Relaxed structures: P4/nmm Bi2OS2(001) on F-43m GaAs(100)

2 cells of Bi2OS2(001) on 2 of GaAs(100), with [1-10] along [001]; the film is strained by +1.1% and +1.1% in the plane and −0.7% along its normal. The learned potential PET-MAD placed the film on the substrate, for up to three pairs of terminations. DFT then relaxed up to 6 Å on each side of the interface, with the rest of the substrate held and the rest of the film rigid, and the same atoms of each slab alone.

The interface (16 As, 16 Bi, 16 Ga, 8 O and 16 S atoms), relaxed in r2SCAN+rVV10:
72
Lattice="3.9949 3.9949 0 -3.9949 3.9949 0 0 0 61.44" pbc="T T F"
Ga -3.994 3.994 6.937
As -0.006 2.286 7.032
As -0.003 5.702 7.032
Ga 1.994 1.995 8.54
Ga 1.993 5.991 8.539
As -2 3.992 9.987
As 1.999 3.991 9.986
Ga 0 0 11.395
Ga 0 3.995 11.395
As 0 1.998 12.807
As 0 5.992 12.807
Ga -1.998 1.998 14.219
Ga 1.998 1.998 14.219
As -1.998 3.995 15.632
As 1.997 3.995 15.632
Ga 0 0 17.044
Ga 0 3.995 17.044
As 0 1.998 18.457
As 0 5.992 18.457
Ga -1.998 1.998 19.869
Ga 1.998 1.998 19.869
As -1.998 3.995 21.282
As 1.997 3.995 21.282
Ga 0 0.002 22.702
Ga 0 3.995 22.685
As 0 2.012 24.103
As 0 5.981 24.099
Ga -2 1.999 25.526
Ga -1.995 5.989 25.526
As -2.282 3.996 26.985
As 2.279 3.996 26.979
Ga -0.001 3.986 27.545
S 0.002 2.263 29.737
S 0.007 5.795 29.686
Bi 2.07 4.074 30.226
Bi -2.018 4.071 30.253
S -1.954 4.111 32.775
S 2.046 4.111 32.755
Bi 0.045 2.114 34.115
Bi 0.045 6.109 34.115
O 0.047 0.116 35.355
O -1.952 2.114 35.357
O 2.043 2.114 35.357
O 0.047 4.111 35.355
Bi -1.952 4.111 36.596
Bi 2.043 4.111 36.596
S 0.047 2.113 37.934
S 0.047 6.108 37.934
Bi 0.047 2.112 40.434
Bi 0.047 6.107 40.434
S -1.953 4.112 40.764
S 2.042 4.112 40.764
S 0.045 2.115 43.775
S 0.045 6.11 43.775
Bi -1.951 4.111 44.105
Bi 2.044 4.111 44.105
S -1.952 4.111 46.605
S 2.043 4.111 46.605
Bi 0.045 2.114 47.942
Bi 0.045 6.109 47.942
O 0.047 0.116 49.181
O -1.952 2.114 49.184
O 2.043 2.114 49.184
O 0.047 4.111 49.181
Bi -1.952 4.111 50.423
Bi 2.043 4.111 50.423
S 0.046 2.114 51.734
S 0.046 6.109 51.734
Bi 0.034 2.114 54.216
Bi 0.034 6.109 54.216
S -1.942 4.124 54.504
S 2.053 4.124 54.504

The strained slab of P4/nmm Bi2OS2(001) alone (16 Bi, 8 O and 16 S atoms), relaxed in r2SCAN+rVV10:
40
Lattice="3.9949 3.9949 0 -3.9949 3.9949 0 0 0 38.4" pbc="T T F"
S 0.122 2.16 6.958
S 0.146 6.145 6.957
Bi -1.99 4.109 7.263
Bi 1.996 4.119 7.257
S -1.946 4.124 9.746
S 2.05 4.125 9.739
Bi 0.051 2.128 11.055
Bi 0.05 6.123 11.055
O 0.052 0.129 12.294
O -1.947 2.128 12.296
O 2.048 2.128 12.296
O 0.052 4.124 12.294
Bi -1.947 4.125 13.536
Bi 2.048 4.125 13.536
S 0.052 2.127 14.873
S 0.052 6.122 14.873
Bi 0.053 2.126 17.373
Bi 0.053 6.121 17.373
S -1.947 4.125 17.703
S 2.047 4.125 17.703
S 0.05 2.128 20.714
S 0.05 6.123 20.714
Bi -1.946 4.124 21.044
Bi 2.049 4.124 21.044
S -1.946 4.125 23.544
S 2.049 4.125 23.544
Bi 0.051 2.128 24.882
Bi 0.05 6.123 24.882
O 0.052 0.129 26.121
O -1.947 2.128 26.123
O 2.048 2.128 26.123
O 0.052 4.124 26.121
Bi -1.947 4.125 27.363
Bi 2.048 4.125 27.363
S 0.051 2.128 28.674
S 0.052 6.123 28.674
Bi 0.04 2.128 31.155
Bi 0.04 6.123 31.155
S -1.937 4.138 31.443
S 2.058 4.138 31.443

The interface (16 As, 16 Bi, 16 Ga, 8 O and 16 S atoms), relaxed in r2SCAN+rVV10:
72
Lattice="3.9949 3.9949 0 -3.9949 3.9949 0 0 0 64" pbc="T T F"
As 0.002 5.972 6.773
Ga -1.498 5.989 8.559
Ga 1.494 5.989 8.565
As -1.999 3.994 9.885
As 1.998 3.991 9.886
Ga 0 0.022 11.318
Ga -0.001 3.974 11.317
As 0 1.998 12.733
As 0 5.992 12.733
Ga -1.998 1.998 14.146
Ga 1.998 1.998 14.146
As -1.998 3.995 15.558
As 1.997 3.995 15.558
Ga 0 0 16.97
Ga 0 3.995 16.97
As 0 1.998 18.383
As 0 5.992 18.383
Ga -1.998 1.998 19.795
Ga 1.998 1.998 19.795
As -1.998 3.995 21.208
As 1.997 3.995 21.208
Ga 0 0 22.62
Ga 0 3.995 22.62
As -0.005 1.998 24.036
As 0.005 5.993 24.028
Ga -1.985 5.993 25.436
Ga 1.984 5.993 25.455
As -1.991 4.006 26.88
As 2.004 3.984 26.879
Ga 0.006 0.521 28.212
Ga 0.006 3.471 28.209
As -0.101 1.998 30.03
S 3.841 3.993 32.733
S -0.138 4.074 32.725
Bi 1.875 2.049 33.022
Bi 1.825 6.016 33.027
S 1.845 2.041 35.511
S 1.855 6.029 35.516
Bi -0.146 4.037 36.852
Bi 3.848 4.037 36.852
O -0.145 2.039 38.092
O -2.144 4.037 38.094
O 1.851 4.037 38.094
O -0.145 6.034 38.092
Bi 1.851 2.04 39.333
Bi 1.851 6.035 39.333
S -0.145 4.037 40.67
S 3.85 4.037 40.67
Bi -0.144 4.035 43.171
Bi 3.851 4.035 43.171
S 1.851 2.04 43.501
S 1.851 6.035 43.501
S -0.147 4.038 46.511
S 3.848 4.038 46.511
Bi 1.852 2.039 46.841
Bi 1.852 6.034 46.841
S 1.852 2.04 49.341
S 1.852 6.035 49.341
Bi -0.146 4.037 50.679
Bi 3.848 4.037 50.679
O -0.145 2.039 51.918
O -2.144 4.037 51.921
O 1.851 4.037 51.921
O -0.145 6.034 51.918
Bi 1.851 2.04 53.16
Bi 1.851 6.035 53.16
S -0.145 4.037 54.471
S 3.849 4.037 54.471
Bi -0.157 4.037 56.953
Bi 3.838 4.037 56.953
S 1.861 2.052 57.24
S 1.861 6.047 57.24
